Relaxed surfaces of Ca3Cu4Ge4 (Immm)

Miller indices refer to the conventional cell with roughly a = 4.2 Å, b = 4.2 Å, c = 24.3 Å. A slab's termination, or an adsorbate's site, needn't be the most stable one. Unless it was free, the lattice is the bulk crystal's, which may come from another functional.

A (001) slab (6 Ca, 8 Cu and 8 Ge atoms), relaxed in RPBE with the first 8 atoms held:
22
Lattice="6.0152 0 0 0.0069 6.0152 0 0 0 26.0296" pbc="T T F"
Ge 0 0 11.165
Ge 3.011 3.008 11.165
Cu 1.506 1.504 12.311
Cu 4.517 4.511 12.311
Ca 4.513 1.504 13.63
Ca 1.509 4.511 13.63
Ge 1.506 1.504 14.746
Ge 4.517 4.511 14.746
Cu 1.506 1.504 7.863
Cu 4.517 4.511 7.863
Ge 5.503 0.513 8.584
Ge 3.524 2.494 8.584
Ca 0.095 3.099 10.084
Ca 2.923 5.924 10.084
Cu 0.011 3.015 16.069
Cu 3.005 3.014 16.059
Cu 0.013 6.009 16.059
Cu 3.007 6.008 16.069
Ge 4.513 1.504 17.477
Ge 1.509 4.511 17.501
Ca 1.506 1.504 18.257
Ca 4.517 4.511 18.257

A (001) slab with O added as an adsorbate (6 Ca, 8 Cu, 8 Ge and 1 O atoms), relaxed in RPBE with the first 14 atoms held:
23
Lattice="6.0152 0 0 0.0069 6.0152 0 0 0 26.0296" pbc="T T F"
Cu 1.506 1.504 6.613
Cu 4.517 4.511 6.613
Ge 5.503 0.513 7.334
Ge 3.524 2.494 7.334
Ca 0.095 3.099 8.834
Ca 2.923 5.924 8.834
Ge 0 0 9.915
Ge 3.011 3.008 9.915
Cu 1.506 1.504 11.061
Cu 4.517 4.511 11.061
Ca 4.513 1.504 12.38
Ca 1.509 4.511 12.38
Ge 1.506 1.504 13.496
Ge 4.517 4.511 13.496
Cu 2.807 5.807 14.735
Cu 0.131 3.135 14.888
Cu 2.901 3.14 14.876
Cu 0.139 5.905 14.876
Ge 4.519 1.509 15.848
Ge 1.431 4.433 16.552
Ca 1.762 1.415 17.156
Ca 4.429 4.768 17.156
O 3.927 0.918 17.585

A (001) slab with O added as an adsorbate (6 Ca, 8 Cu, 8 Ge and 1 O atoms), relaxed in RPBE with the first 14 atoms held:
23
Lattice="6.0152 0 0 0.0069 6.0152 0 0 0 26.0296" pbc="T T F"
Cu 1.506 1.504 6.613
Cu 4.517 4.511 6.613
Ge 5.503 0.513 7.334
Ge 3.524 2.494 7.334
Ca 0.095 3.099 8.834
Ca 2.923 5.924 8.834
Ge 0 0 9.915
Ge 3.011 3.008 9.915
Cu 1.506 1.504 11.061
Cu 4.517 4.511 11.061
Ca 4.513 1.504 12.38
Ca 1.509 4.511 12.38
Ge 1.506 1.504 13.496
Ge 4.517 4.511 13.496
Cu 2.876 3.143 14.859
Cu 0.147 3.151 14.857
Cu 0.142 5.879 14.859
Cu 2.871 5.872 14.857
Ge 4.513 1.504 15.861
Ge 1.509 4.511 16.577
Ca 1.506 1.504 17.17
Ca 4.517 4.511 17.17
O 4.513 1.504 17.703

A (001) slab (6 Ca, 8 Cu and 8 Ge atoms), relaxed in RPBE with the first 14 atoms held:
22
Lattice="6.0152 0 0 0.0069 6.0152 0 0 0 26.0296" pbc="T T F"
Cu 1.506 1.504 6.613
Cu 4.517 4.511 6.613
Ge 5.503 0.513 7.334
Ge 3.524 2.494 7.334
Ca 0.095 3.099 8.834
Ca 2.923 5.924 8.834
Ge 0 0 9.915
Ge 3.011 3.008 9.915
Cu 1.506 1.504 11.061
Cu 4.517 4.511 11.061
Ca 4.513 1.504 12.38
Ca 1.509 4.511 12.38
Ge 1.506 1.504 13.496
Ge 4.517 4.511 13.496
Cu 0.068 3.072 14.817
Cu 2.945 3.075 14.812
Cu 0.075 5.949 14.812
Cu 2.943 5.943 14.809
Ge 4.51 1.501 16.085
Ge 1.507 4.509 16.375
Ca 1.506 1.501 16.988
Ca 4.514 4.511 16.988
